Relaxed point defects in Cu3Al15TeS23 (P1)

Each is one defect in a periodic cell, named by the atoms that it adds and removes. Nearby atoms may have rearranged, and its site needn't be the most stable one. Unless it was free, the lattice is the bulk crystal's, which may come from another functional.

Al in place of one S atom (Al31Cu6S45Te2, charge +1), relaxed in r2SCAN+rVV10:
84
Lattice="-5.2753 0.0019 10.441 -7.8166 7.8865 -5.1893 -7.8641 -7.9258 -5.2029" pbc="T T T"
Te -14.24 1.068 -8.939
S -11.799 -3.945 -6.497
S -11.536 1.511 -6.517
S -14.427 -1.323 -6.418
Al -10.095 5.444 -5.253
Al -10.43 -5.296 -5.155
Cu -7.872 -2.692 -5.188
Al -13.07 -2.604 -5.151
Al -10.334 0.043 -5.205
Al -13.002 2.715 -5.237
Al -15.813 0.032 -5.144
Cu -7.599 2.429 -4.868
S -11.666 4.021 -3.953
S -6.502 -1.368 -3.852
S -11.747 -1.261 -3.89
S -14.336 1.361 -3.934
S -9.277 -3.957 -3.835
S -16.956 -1.367 -3.805
S -9.209 1.308 -3.761
S -6.564 4.053 -3.781
S -9.309 6.714 -3.619
Al -18.413 -0.147 -2.662
Al -7.888 -0.112 -2.625
Al -13.043 0.08 -2.562
Al -8.033 -5.274 -2.516
Al -7.961 5.313 -2.54
S -14.4 -1.358 -1.378
S -9.186 -1.435 -1.386
S -17.049 1.235 -1.408
S -6.516 1.316 -1.372
S -11.759 1.412 -1.36
S -11.808 -3.943 -1.296
S -6.595 -3.91 -1.3
S -3.991 -1.303 -1.281
S -9.212 3.94 -1.311
S -14.375 3.964 -1.289
S -9.289 -6.603 -1.231
Cu -10.635 -0.173 -0.128
Al -15.755 -0.06 -0.092
Al -7.844 2.714 -0.093
Al -13.064 -2.671 0.015
Al -7.975 -2.639 0.021
Cu -0.219 -0.158 -0.049
Al -5.296 0.017 0.018
Al -13.065 2.565 0.014
Cu -10.563 -5.274 0.146
Cu -10.481 5.251 0.11
S -14.408 1.175 1.22
S -14.468 -3.975 1.345
S -17.028 -1.339 1.308
S -6.565 -1.329 1.341
S -6.525 3.988 1.329
S -9.132 -3.947 1.401
S -11.927 -1.346 1.357
Te -9.058 1.12 1.448
S -3.978 1.316 1.35
S -11.939 -6.63 1.456
S -11.97 3.964 1.479
Al -10.589 -2.704 2.531
Al -15.455 2.78 2.473
Al -5.16 -2.602 2.609
Al -15.703 -2.598 2.698
Al -10.625 2.609 2.73
Al -5.228 2.68 2.687
Al -13.84 4.712 3.117
S -11.88 -3.991 3.81
S -14.419 -1.276 3.897
S -9.265 -1.318 3.894
S -3.978 -1.288 3.947
S -11.951 1.267 3.917
S -11.908 6.417 3.851
S -6.57 1.315 3.984
S -9.256 3.98 3.976
Al -10.577 -5.245 5.065
Al -7.978 -2.655 5.165
Al -10.67 -0.045 5.211
Al -5.18 -0.007 5.279
Al -7.926 2.646 5.253
Al -10.605 5.277 5.297
S -9.246 -3.97 6.438
S -9.274 1.317 6.499
S -6.69 -1.368 6.622
Al -8.004 0.087 7.93
S -6.646 1.366 9.085

Al in place of one S atom (Al31Cu6S45Te2, charge +3), relaxed in r2SCAN+rVV10:
84
Lattice="-5.2753 0.0019 10.441 -7.8166 7.8865 -5.1893 -7.8641 -7.9258 -5.2029" pbc="T T T"
Te -14.225 1.07 -8.909
S -11.811 -3.956 -6.507
S -14.448 -1.348 -6.466
S -11.52 1.57 -6.452
Al -10.442 -5.278 -5.161
Cu -7.875 -2.681 -5.18
Al -13.085 -2.611 -5.174
Al -15.844 -0.009 -5.187
Al -10.328 0.012 -5.172
Al -13.13 2.655 -5.241
Cu -7.577 2.362 -4.876
Al -10.682 5.479 -4.907
S -11.782 -1.268 -3.896
S -14.407 1.313 -3.93
S -9.182 6.585 -3.859
S -9.288 -3.949 -3.84
S -16.952 -1.378 -3.792
S -6.494 -1.371 -3.84
S -9.212 1.311 -3.757
S -11.813 3.906 -3.797
S -6.516 3.985 -3.808
Al -18.37 -0.099 -2.68
Al -7.897 -0.119 -2.628
Al -13.088 0.045 -2.557
Al -7.915 5.22 -2.569
Al -8.07 -5.287 -2.533
S -9.21 -1.441 -1.407
S -6.516 1.331 -1.405
S -11.781 1.379 -1.376
S -9.224 3.913 -1.359
S -9.325 -6.66 -1.288
S -11.81 -3.925 -1.31
S -6.622 -3.916 -1.316
S -14.428 -1.319 -1.286
S -4.028 -1.33 -1.313
S -17.035 1.242 -1.339
S -14.444 3.938 -1.26
Cu -10.65 -0.193 -0.129
Al -7.843 2.717 -0.104
Al -13.058 -2.674 0.034
Al -8.022 -2.654 0.002
Al -15.746 -0.012 0.025
Al -5.348 0.063 0.022
Al -13.08 2.528 -0.024
Cu -10.405 5.308 0.025
Cu -10.547 -5.28 0.097
S -6.583 -1.338 1.309
S -3.979 1.305 1.336
S -6.543 4.001 1.317
S -14.452 -3.985 1.363
S -9.138 -3.97 1.396
S -17.038 -1.344 1.351
S -11.925 -1.349 1.38
Te -9.044 1.098 1.414
S -14.41 1.313 1.356
S -11.851 3.921 1.354
S -11.915 -6.593 1.465
Al -10.584 -2.715 2.536
Al -15.691 -2.613 2.717
Al -5.294 -2.576 2.696
Al -10.563 2.563 2.749
Al -5.228 2.704 2.666
Al -15.457 2.901 2.668
Al -13.395 4.863 2.798
S -11.906 6.388 3.842
S -11.837 -3.985 3.871
S -14.415 -1.267 3.9
S -9.249 -1.304 3.885
S -3.971 -1.286 3.902
S -11.937 1.244 3.89
S -6.562 1.322 3.952
S -9.216 3.976 3.963
Al -10.536 -5.218 5.138
Al -7.996 -2.619 5.171
Al -10.671 -0.059 5.209
Al -5.114 0.075 5.222
Al -7.896 2.64 5.262
Al -10.553 5.234 5.312
S -9.252 1.289 6.494
S -9.185 -3.897 6.552
S -6.624 -1.32 6.578
Al -7.962 0.106 7.925
S -6.632 1.401 9.069
Cu -5.412 -0.059 10.305

Al in place of one S atom (Al31Cu6S45Te2, charge -1), loosely relaxed in r2SCAN+rVV10:
84
Lattice="-5.2753 0.0019 10.441 -7.8166 7.8865 -5.1893 -7.8641 -7.9258 -5.2029" pbc="T T T"
Te -14.095 1.155 -8.797
Al -12.122 1.085 -6.854
S -11.775 -3.955 -6.474
S -14.459 -1.367 -6.417
Al -10.521 -0.168 -5.349
Al -10.399 -5.3 -5.15
Al -13.191 2.618 -5.223
Al -10.39 5.2 -5.176
Cu -7.751 -2.756 -5.12
Al -13.081 -2.619 -5.131
Al -15.812 0 -5.092
Cu -7.913 2.666 -5.127
S -9.321 1.221 -3.974
S -11.815 3.958 -3.876
S -9.23 -3.984 -3.821
S -16.962 -1.382 -3.792
S -6.472 -1.325 -3.829
S -6.472 3.981 -3.821
S -9.243 6.561 -3.83
S -11.796 -1.425 -3.744
S -14.528 1.335 -3.747
Al -7.983 -0.071 -2.746
Al -18.321 -0.098 -2.579
Al -13.09 0.04 -2.562
Al -7.899 5.225 -2.644
Al -8.02 -5.209 -2.41
S -9.241 -1.358 -1.411
S -6.552 1.314 -1.447
S -11.779 1.39 -1.409
S -9.188 3.924 -1.391
S -11.807 -3.961 -1.295
S -14.404 -1.348 -1.273
S -3.929 -1.29 -1.313
S -16.948 1.281 -1.29
S -14.357 4.038 -1.321
S -9.252 -6.641 -1.246
S -6.694 -3.799 -1.226
Cu -10.675 -0.13 -0.101
Al -5.292 0.042 -0.067
Al -7.869 2.689 -0.139
Al -13.049 -2.691 0.042
Al -8.049 -2.52 0.031
Al -12.969 2.655 -0.022
Cu -10.442 5.262 0.025
Cu -10.502 -5.266 0.121
Al -15.634 0.024 0.06
S -14.432 -4.033 1.344
S -16.937 -1.365 1.347
S -6.551 -1.249 1.304
S -3.981 1.324 1.306
S -14.316 1.379 1.278
S -6.557 3.955 1.301
S -9.146 -3.881 1.401
S -11.929 -1.355 1.386
Te -9.057 1.133 1.447
S -11.861 4.001 1.355
S -11.835 -6.599 1.463
Al -10.581 -2.673 2.591
Al -5.181 -2.518 2.621
Al -15.747 2.666 2.641
Al -15.629 -2.645 2.722
Al -10.659 2.661 2.68
Al -5.233 2.689 2.658
S -11.796 -4.043 3.865
S -9.252 -1.262 3.898
S -3.921 -1.208 3.883
S -14.426 4.015 3.881
S -9.207 3.979 3.948
S -11.751 6.516 3.888
S -14.31 -1.435 3.954
S -11.891 1.318 3.959
S -6.53 1.333 3.967
Al -10.391 -5.139 5.149
Al -7.847 -2.508 5.154
Al -10.644 0.016 5.233
Al -7.917 2.638 5.227
Cu -13.163 7.73 5.201
Al -5.113 0.039 5.283
Al -10.554 5.283 5.274
S -9.124 -3.778 6.443
S -6.556 -1.251 6.544
S -9.208 1.323 6.545
Al -7.852 0.069 7.893
S -6.56 1.368 9.14

Al in place of one S atom (Al31Cu6S45Te2, charge -3), relaxed in r2SCAN+rVV10:
84
Lattice="-5.2753 0.0019 10.441 -7.8166 7.8865 -5.1893 -7.8641 -7.9258 -5.2029" pbc="T T T"
Te -14.274 1.094 -8.995
S -11.788 -3.897 -6.492
S -14.456 -1.324 -6.498
S -11.72 1.388 -6.477
Al -10.411 -5.33 -5.199
Cu -7.822 -2.684 -5.171
Al -13.106 -2.582 -5.197
Al -15.87 -0.004 -5.218
Al -10.364 0.05 -5.165
Al -13.12 2.67 -5.202
Al -10.479 5.308 -5.193
Cu -7.825 2.605 -5.075
S -9.288 -3.944 -3.858
S -6.479 -1.322 -3.865
S -11.82 -1.243 -3.882
S -14.443 1.314 -3.933
S -11.794 3.926 -3.87
S -9.239 6.563 -3.864
S -16.963 -1.356 -3.841
S -9.205 1.301 -3.76
S -6.457 3.992 -3.815
Al -18.409 -0.064 -2.71
Al -7.913 5.236 -2.67
Al -8.037 -5.258 -2.555
Al -7.85 -0.091 -2.639
Al -13.119 0.088 -2.539
S -9.164 -1.411 -1.401
S -17.022 1.289 -1.38
S -6.489 1.31 -1.364
S -14.444 3.935 -1.357
S -9.161 3.937 -1.369
S -9.3 -6.593 -1.301
S -6.628 -3.91 -1.287
S -11.821 -3.845 -1.344
S -14.446 -1.296 -1.283
S -3.984 -1.286 -1.274
S -11.834 1.374 -1.316
Cu -10.624 -0.165 -0.111
Al -7.838 2.702 -0.111
Al -7.98 -2.599 0.049
Al -5.246 -0.012 0.029
Al -15.758 0.057 0.004
Al -13.108 2.713 -0.031
Cu -10.496 5.305 -0.032
Cu -10.576 -5.24 0.084
Al -13.071 -2.664 0.05
S -11.89 -6.651 1.305
S -14.475 -3.957 1.342
S -16.996 -1.317 1.347
S -6.557 -1.333 1.344
S -14.457 1.378 1.336
S -3.996 1.376 1.345
S -6.534 4.021 1.289
S -9.194 -3.893 1.366
S -11.936 -1.33 1.377
Te -9.013 1.097 1.447
S -11.798 3.918 1.365
Al -13.646 5.719 2.189
Al -10.559 -2.625 2.627
Al -15.764 2.815 2.573
Al -15.671 -2.586 2.707
Al -5.224 -2.603 2.73
Al -10.603 2.589 2.724
Al -5.263 2.711 2.714
S -11.878 -3.992 3.805
S -3.967 -1.211 3.846
S -14.426 -1.253 3.943
S -9.197 3.974 3.946
S -11.753 6.49 3.869
S -9.251 -1.34 3.954
S -11.886 1.275 3.957
S -6.521 1.383 3.978
S -14.432 3.938 4.005
Al -10.526 -5.162 5.104
Al -10.54 0.002 5.228
Al -7.916 2.577 5.238
Al -10.531 5.268 5.265
Al -5.437 -0.383 5.547
Al -7.548 -2.187 5.584
S -9.261 -3.881 6.444
S -9.212 1.321 6.546
Al -7.546 -0.278 7.538
S -6.711 1.38 9.019
Cu -5.485 -0.086 10.243

Al in place of one S atom (Al31Cu6S45Te2, charge +2, atomic moments summing to 0.4 μB), relaxed in r2SCAN+rVV10:
84
Lattice="-5.2753 0.0019 10.441 -7.8166 7.8865 -5.1893 -7.8641 -7.9258 -5.2029" pbc="T T T"
Te -14.249 1.063 -8.931
S -11.805 -3.949 -6.502
S -11.531 1.516 -6.496
S -14.442 -1.334 -6.434
Al -10.436 -5.289 -5.157
Cu -7.874 -2.685 -5.181
Al -13.079 -2.608 -5.159
Al -15.827 0.015 -5.155
Al -10.325 0.016 -5.183
Al -13.051 2.691 -5.241
Al -10.253 5.384 -5.235
Cu -7.6 2.404 -4.871
S -11.764 -1.266 -3.888
S -14.363 1.345 -3.933
S -11.691 3.984 -3.945
S -9.284 -3.951 -3.838
S -16.958 -1.373 -3.789
S -6.498 -1.369 -3.845
S -9.214 1.306 -3.754
S -6.564 4.028 -3.787
S -9.301 6.649 -3.708
Al -18.401 -0.126 -2.671
Al -7.888 -0.115 -2.62
Al -13.057 0.073 -2.559
Al -8.057 -5.28 -2.522
Al -7.961 5.282 -2.546
S -9.195 -1.436 -1.391
S -17.049 1.231 -1.369
S -6.51 1.318 -1.379
S -11.765 1.408 -1.364
S -9.306 -6.631 -1.251
S -11.806 -3.936 -1.301
S -6.608 -3.919 -1.31
S -14.406 -1.334 -1.335
S -3.995 -1.313 -1.316
S -9.222 3.927 -1.315
S -14.382 3.962 -1.305
Cu -10.643 -0.179 -0.128
Cu -0.222 -0.145 -0.075
Al -7.84 2.712 -0.092
Al -13.058 -2.673 0.024
Al -7.989 -2.643 0.013
Al -15.751 -0.044 -0.037
Al -5.295 0.026 0.014
Al -13.074 2.563 -0.01
Cu -10.556 -5.277 0.13
Cu -10.463 5.272 0.09
S -17.036 -1.339 1.335
S -6.56 -1.331 1.323
S -14.409 1.243 1.281
S -3.97 1.309 1.346
S -6.531 3.993 1.329
S -14.462 -3.98 1.35
S -9.132 -3.955 1.399
S -11.925 -1.347 1.368
Te -9.067 1.119 1.442
S -11.934 -6.613 1.464
S -11.967 3.961 1.461
Al -10.585 -2.708 2.534
Al -5.172 -2.586 2.61
Al -15.486 2.807 2.561
Al -15.697 -2.607 2.708
Al -10.615 2.598 2.745
Al -5.222 2.688 2.677
Al -13.642 4.838 3.04
S -11.857 -3.985 3.844
S -14.414 -1.274 3.896
S -9.256 -1.31 3.891
S -3.96 -1.283 3.928
S -11.954 1.257 3.909
S -11.917 6.403 3.862
S -6.563 1.316 3.969
S -9.249 3.985 3.974
Al -10.563 -5.239 5.102
Al -7.968 -2.64 5.144
Al -10.674 -0.051 5.211
Al -5.146 0.026 5.251
Al -7.913 2.646 5.25
Al -10.587 5.254 5.319
S -9.201 -3.934 6.484
S -9.27 1.314 6.489
S -6.664 -1.347 6.606
Al -7.995 0.107 7.92
S -6.639 1.379 9.078

Al in place of one S atom (Al31Cu6S45Te2, charge -2, atomic moments summing to 0.3 μB), loosely relaxed in r2SCAN+rVV10:
84
Lattice="-5.2753 0.0019 10.441 -7.8166 7.8865 -5.1893 -7.8641 -7.9258 -5.2029" pbc="T T T"
Te -14.251 1.134 -8.958
Al -12.173 0.889 -6.908
S -11.774 -3.916 -6.476
S -14.496 -1.374 -6.436
Al -10.498 0.002 -5.313
Al -13.059 2.498 -5.285
Al -10.398 -5.268 -5.156
Al -10.396 5.172 -5.176
Cu -7.767 -2.733 -5.127
Al -13.053 -2.548 -5.146
Al -15.798 0.019 -5.1
Cu -7.914 2.674 -5.126
S -9.223 1.253 -3.863
S -11.811 3.948 -3.873
S -9.242 -3.958 -3.811
S -16.96 -1.365 -3.803
S -6.44 -1.339 -3.825
S -14.503 1.335 -3.759
S -6.469 3.99 -3.827
S -9.257 6.542 -3.845
S -11.772 -1.389 -3.733
Al -7.913 -0.08 -2.697
Al -18.327 -0.102 -2.579
Al -13.09 0.04 -2.563
Al -7.917 5.214 -2.647
Al -8.005 -5.215 -2.435
S -9.193 -1.377 -1.393
S -6.499 1.321 -1.408
S -11.785 1.39 -1.4
S -9.191 3.905 -1.384
S -11.806 -3.939 -1.276
S -14.415 -1.336 -1.264
S -3.939 -1.296 -1.299
S -16.959 1.286 -1.303
S -14.361 4.026 -1.309
S -9.252 -6.629 -1.248
S -6.647 -3.862 -1.219
Cu -10.654 -0.131 -0.118
Al -7.84 2.705 -0.129
Al -13.061 -2.671 0.05
Al -7.994 -2.567 0.02
Al -5.263 0.042 -0.026
Al -12.99 2.634 -0.006
Cu -10.436 5.258 0.029
Cu -10.498 -5.262 0.128
Al -15.655 0.041 0.066
S -16.969 -1.367 1.315
S -6.539 -1.262 1.318
S -3.957 1.346 1.329
S -14.336 1.37 1.294
S -6.525 3.985 1.291
S -14.454 -3.987 1.359
S -9.132 -3.882 1.407
S -11.913 -1.342 1.38
Te -9.039 1.135 1.442
S -11.86 3.985 1.35
S -11.841 -6.6 1.463
Al -10.569 -2.664 2.582
Al -5.173 -2.539 2.629
Al -15.643 -2.568 2.749
Al -10.659 2.648 2.673
Al -5.224 2.718 2.664
Al -15.813 2.553 2.772
S -11.774 6.488 3.845
S -11.795 -4.013 3.855
S -9.239 -1.272 3.907
S -3.93 -1.212 3.894
S -11.898 1.311 3.946
S -14.44 3.998 3.869
S -9.212 3.977 3.931
S -14.321 -1.372 3.988
S -6.527 1.358 3.975
Al -10.422 -5.148 5.149
Cu -13.234 7.719 5.118
Al -7.869 -2.548 5.183
Al -10.65 0.01 5.219
Al -7.917 2.666 5.234
Al -10.566 5.284 5.249
Al -5.127 0.04 5.285
S -9.12 -3.843 6.467
S -6.583 -1.241 6.54
S -9.224 1.333 6.52
Al -7.894 0.071 7.883
S -6.612 1.393 9.091

Al in place of one Te atom (Al31Cu6S46Te, charge +1), loosely relaxed in r2SCAN+rVV10:
84
Lattice="-5.2753 0.0019 10.441 -7.8166 7.8865 -5.1893 -7.8641 -7.9258 -5.2029" pbc="T T T"
S -11.812 -3.892 -6.506
S -14.478 -1.298 -6.514
S -11.734 1.317 -6.534
Al -10.473 -5.26 -5.169
Al -13.124 -2.568 -5.194
Al -10.351 -0.003 -5.16
Al -13.14 2.588 -5.246
Al -10.463 5.206 -5.175
Al -15.889 -0.059 -5.143
Cu -7.873 2.634 -5.114
S -9.125 -4.123 -3.857
S -6.462 -1.354 -3.856
S -11.784 -1.304 -3.877
S -14.404 1.253 -3.925
S -11.841 3.882 -3.891
S -9.228 1.318 -3.793
S -6.518 4.03 -3.826
S -17.035 -1.373 -3.746
S -9.42 6.512 -3.714
Al -8.009 -5.721 -2.705
Al -7.888 -0.096 -2.683
Al -18.263 0.091 -2.604
Al -7.956 5.219 -2.605
Al -13.065 0.043 -2.528
S -6.639 -4.157 -1.462
S -9.178 -1.442 -1.456
S -16.692 1.395 -1.51
S -6.525 1.332 -1.416
S -9.36 -6.733 -1.257
S -11.79 -3.906 -1.331
S -14.391 -1.346 -1.271
S -3.963 -1.301 -1.321
S -11.796 1.358 -1.303
S -9.218 3.934 -1.327
S -14.387 3.974 -1.26
Al -7.965 -2.752 -0.158
Cu -10.582 -0.206 -0.105
Al -7.867 2.694 -0.106
Al -5.313 0.025 -0.037
Al -15.668 0.05 -0.014
Cu -10.515 5.282 0.049
Cu -10.531 -5.269 0.079
Al -13.016 -2.676 0.056
Cu -0.537 -0.075 0.055
Al -12.996 2.648 0.067
Al -19.368 0.825 1.021
S -6.573 -1.407 1.189
S -9.086 -3.967 1.324
S -4.025 1.35 1.313
S -6.56 4.027 1.291
S -11.891 -6.556 1.443
S -14.5 -3.916 1.364
S -11.865 -1.381 1.409
S -17.034 -1.198 1.391
S -14.387 1.322 1.374
S -11.89 4.011 1.429
Te -9.028 1.114 1.479
Al -10.49 -2.732 2.553
Al -5.255 -2.58 2.629
Al -15.682 -2.532 2.746
Al -10.65 2.648 2.696
Al -15.635 2.715 2.7
Al -5.254 2.74 2.667
S -11.697 -4.051 3.892
S -9.196 -1.325 3.928
S -4.016 -1.243 3.882
S -14.366 -1.297 3.979
S -11.895 1.297 3.951
S -6.562 1.403 3.989
S -14.389 4.039 3.952
S -9.277 4.066 3.97
S -11.667 7.068 4.342
Al -10.237 -5.249 5.09
Al -7.843 -2.553 5.244
Al -10.631 -0.021 5.201
Al -7.957 2.708 5.246
Cu -13.042 -2.75 5.263
Al -5.17 0.052 5.277
Al -10.57 5.346 5.349
S -9.252 1.342 6.514
S -9.118 -3.867 6.56
S -6.564 -1.245 6.594
Al -7.92 0.081 7.862
S -6.647 1.438 9.073

Al in place of one Te atom (Al31Cu6S46Te, charge +3), relaxed in r2SCAN+rVV10:
84
Lattice="-5.2753 0.0019 10.441 -7.8166 7.8865 -5.1893 -7.8641 -7.9258 -5.2029" pbc="T T T"
Al -13.281 0.457 -8.288
S -14.392 -1.143 -6.679
S -11.812 -3.942 -6.563
S -11.805 1.363 -6.52
Al -13.078 -2.573 -5.275
Al -10.451 -5.317 -5.192
Al -15.867 0.111 -5.213
Al -10.422 5.274 -5.196
Al -10.333 -0.061 -5.129
Cu -7.844 2.595 -5.096
Al -13.188 2.725 -5.145
S -9.242 -3.927 -3.981
S -6.461 -1.367 -3.859
S -16.89 -1.305 -3.863
S -11.827 -1.293 -3.902
S -14.443 1.34 -3.889
S -11.782 3.941 -3.86
S -6.449 4 -3.855
S -9.268 6.639 -3.857
S -9.236 1.28 -3.776
Al -7.926 5.237 -2.765
Al -7.891 -0.145 -2.668
Al -18.288 -0.019 -2.678
Al -13.091 0.056 -2.532
Al -8.781 -4.521 -1.923
S -9.236 -6.653 -1.513
S -11.817 -3.893 -1.371
S -9.163 -1.555 -1.383
S -6.53 1.289 -1.425
S -9.147 4.027 -1.384
S -6.666 -3.865 -1.268
S -14.41 -1.352 -1.286
S -3.972 -1.303 -1.332
S -16.962 1.334 -1.294
S -11.782 1.311 -1.3
S -14.382 3.95 -1.258
Al -7.869 2.702 -0.167
Cu -10.422 -5.254 -0.064
Cu -10.628 -0.291 -0.072
Al -5.281 0.035 -0.03
Al -15.637 0.055 -0.017
Al -13.03 -2.675 0.067
Al -12.968 2.636 0.058
Cu -10.453 5.291 0.063
Al -7.923 -2.525 0.182
S -6.555 4.061 1.209
S -11.798 -6.536 1.343
S -14.491 -3.951 1.335
S -17.043 -1.261 1.329
S -3.99 1.347 1.312
S -9.115 -3.98 1.386
S -6.505 -1.253 1.405
Te -9.037 1.108 1.411
S -14.376 1.313 1.384
S -11.861 4.009 1.393
S -11.879 -1.458 1.479
Al -5.274 2.742 2.6
Al -10.59 -2.859 2.689
Al -15.665 -2.604 2.733
Al -5.184 -2.569 2.726
Al -10.638 2.634 2.663
Al -15.61 2.742 2.67
S -9.258 -1.398 3.926
S -14.399 -1.237 3.879
S -3.913 -1.215 3.897
S -11.891 1.287 3.924
S -6.543 1.389 3.944
S -9.193 4.016 3.891
S -11.72 6.67 3.888
S -11.833 -4.194 4.029
S -14.39 3.999 3.978
Cu -13.06 -2.629 5.208
Al -7.898 -2.611 5.241
Al -10.639 -0.019 5.195
Al -5.153 0.048 5.247
Al -7.944 2.66 5.213
Al -10.609 5.257 5.157
Al -10.529 -5.421 5.364
S -6.59 -1.266 6.544
S -9.252 1.332 6.496
S -9.207 -3.94 6.588
Al -7.911 0.078 7.84
S -6.609 1.417 9.04
Cu -5.587 -0.263 10.14

Al in place of one Te atom (Al31Cu6S46Te, charge -1), loosely relaxed in r2SCAN+rVV10:
84
Lattice="-5.2753 0.0019 10.441 -7.8166 7.8865 -5.1893 -7.8641 -7.9258 -5.2029" pbc="T T T"
Al -14.256 0.784 -8.997
S -11.731 -3.938 -6.482
S -14.426 -1.28 -6.546
S -11.794 1.34 -6.524
Cu -7.825 -2.711 -5.165
Al -13.097 -2.59 -5.233
Al -15.87 -0.01 -5.221
Al -10.383 0.02 -5.181
Al -13.159 2.647 -5.209
Al -10.458 5.203 -5.182
Al -10.319 -5.311 -5.143
Cu -7.874 2.658 -5.115
S -16.932 -1.393 -3.859
S -11.802 -1.292 -3.893
S -6.49 -1.318 -3.856
S -14.433 1.288 -3.92
S -11.824 3.895 -3.851
S -9.354 6.546 -3.858
S -9.111 -4.072 -3.799
S -9.234 1.316 -3.806
S -6.482 4.031 -3.841
Al -18.319 -0.101 -2.672
Al -7.9 -0.074 -2.659
Al -7.916 5.292 -2.707
Al -13.111 0.035 -2.556
Al -7.85 -5.507 -2.498
S -16.897 1.295 -1.474
S -9.189 -1.392 -1.396
S -6.511 1.336 -1.4
S -9.156 3.968 -1.397
S -11.798 -3.87 -1.323
S -6.605 -3.896 -1.276
S -14.419 -1.344 -1.274
S -3.971 -1.3 -1.325
S -11.824 1.336 -1.338
S -14.403 3.974 -1.281
S -9.353 -6.585 -1.21
Cu -10.63 -0.172 -0.068
Al -7.859 2.729 -0.129
Al -7.98 -2.604 0.005
Al -15.745 0.037 -0.033
Al -5.266 0.048 -0.018
Al -13.031 2.607 0.033
Cu -10.467 5.249 0.01
Cu -10.563 -5.191 0.142
Al -13.039 -2.659 0.064
S -6.541 -1.291 1.308
S -14.447 1.318 1.341
S -3.975 1.365 1.322
S -11.877 3.951 1.34
S -6.532 4.026 1.276
S -11.874 -6.583 1.436
S -14.461 -3.95 1.375
S -9.121 -3.897 1.401
S -11.901 -1.367 1.433
S -17.049 -1.225 1.352
Te -9.041 1.162 1.461
Al -10.565 -2.729 2.635
Al -5.224 -2.565 2.663
Al -15.702 -2.55 2.688
Al -15.719 2.715 2.651
Al -10.629 2.706 2.723
Al -5.221 2.748 2.657
S -11.803 6.375 3.573
S -11.773 -4.055 3.936
S -14.42 -1.277 3.946
S -9.237 -1.303 3.943
S -3.964 -1.23 3.883
S -14.444 3.986 3.921
S -11.873 1.321 3.958
S -6.539 1.413 3.975
S -9.265 4.059 4.02
Al -10.486 -5.399 5.24
Al -7.888 -2.571 5.23
Al -10.618 0.025 5.243
Al -7.945 2.711 5.244
Cu -13.018 7.475 5.186
Al -5.154 0.053 5.265
Al -10.726 5.488 5.274
S -9.175 -3.872 6.515
S -6.583 -1.254 6.537
S -9.191 1.334 6.553
Al -7.843 0.067 7.915
S -6.518 1.274 9.194

Al in place of one Te atom (Al31Cu6S46Te, charge -3), loosely relaxed in r2SCAN+rVV10:
84
Lattice="-5.2753 0.0019 10.441 -7.8166 7.8865 -5.1893 -7.8641 -7.9258 -5.2029" pbc="T T T"
Al -13.933 0.755 -8.816
S -11.701 -3.934 -6.486
S -14.401 -1.351 -6.411
S -11.68 1.416 -6.387
Al -10.355 -5.299 -5.155
Cu -7.857 -2.673 -5.152
Al -13.019 -2.619 -5.162
Al -10.311 0.012 -5.164
Al -15.808 -0.023 -5.142
Al -13.107 2.64 -5.115
Cu -7.763 2.77 -5.059
Al -10.381 5.296 -5.101
S -16.921 -1.453 -3.883
S -11.709 -1.292 -3.884
S -6.455 -1.339 -3.865
S -14.384 1.273 -3.854
S -9.072 -4.123 -3.813
S -9.138 1.321 -3.809
S -11.779 3.956 -3.802
S -6.434 4.216 -3.815
S -9.218 6.649 -3.829
Al -18.294 -0.208 -2.651
Al -7.846 -0.089 -2.666
Al -7.75 -5.547 -2.577
Al -7.936 5.273 -2.599
Al -13.081 -0.061 -2.476
S -17.012 1.304 -1.52
S -14.377 -1.42 -1.396
S -9.137 -1.435 -1.442
S -6.47 1.319 -1.399
S -9.168 3.911 -1.36
S -9.224 -6.634 -1.252
S -11.755 -3.967 -1.321
S -6.556 -3.959 -1.261
S -3.954 -1.309 -1.287
S -11.851 1.376 -1.336
S -14.439 3.966 -1.251
Cu -10.611 -0.176 -0.18
Al -13.092 -2.65 -0.078
Al -7.834 2.686 -0.103
Al -7.954 -2.648 -0.023
Al -5.256 0.029 0.001
Cu -10.505 -5.294 0.093
Al -13.138 2.531 0.081
Cu -10.501 5.176 0.056
Al -18.98 -1.657 0.597
Al -16.806 0.698 0.697
S -16.684 -1.579 0.937
S -14.377 -4.061 1.319
S -11.897 -1.364 1.302
S -6.537 -1.332 1.303
S -3.939 1.319 1.327
S -6.479 3.955 1.277
S -11.814 -6.665 1.402
S -9.117 -3.922 1.363
Te -9.053 1.087 1.405
S -14.641 1.359 1.398
S -11.907 3.864 1.355
Al -10.574 -2.688 2.518
Al -15.633 -2.607 2.606
Al -5.247 -2.587 2.714
Al -10.571 2.669 2.737
Al -5.2 2.681 2.68
Al -15.711 2.873 2.705
S -11.766 6.33 3.642
S -11.902 -3.904 3.792
S -14.413 -1.286 3.908
S -9.253 -1.335 3.91
S -3.952 -1.276 3.91
S -6.517 1.315 3.945
S -9.17 3.945 3.886
S -11.902 1.326 3.955
S -14.396 4.066 4.008
Al -11.142 -5.78 4.708
Cu -12.782 -7.733 4.882
Al -10.633 0.011 5.19
Al -7.935 2.697 5.152
Al -7.984 -2.633 5.279
Al -5.168 0.004 5.273
S -6.618 -1.288 6.534
S -9.223 1.319 6.489
S -9.257 -3.852 6.576
Al -7.919 0.049 7.841
S -6.641 1.35 9.065
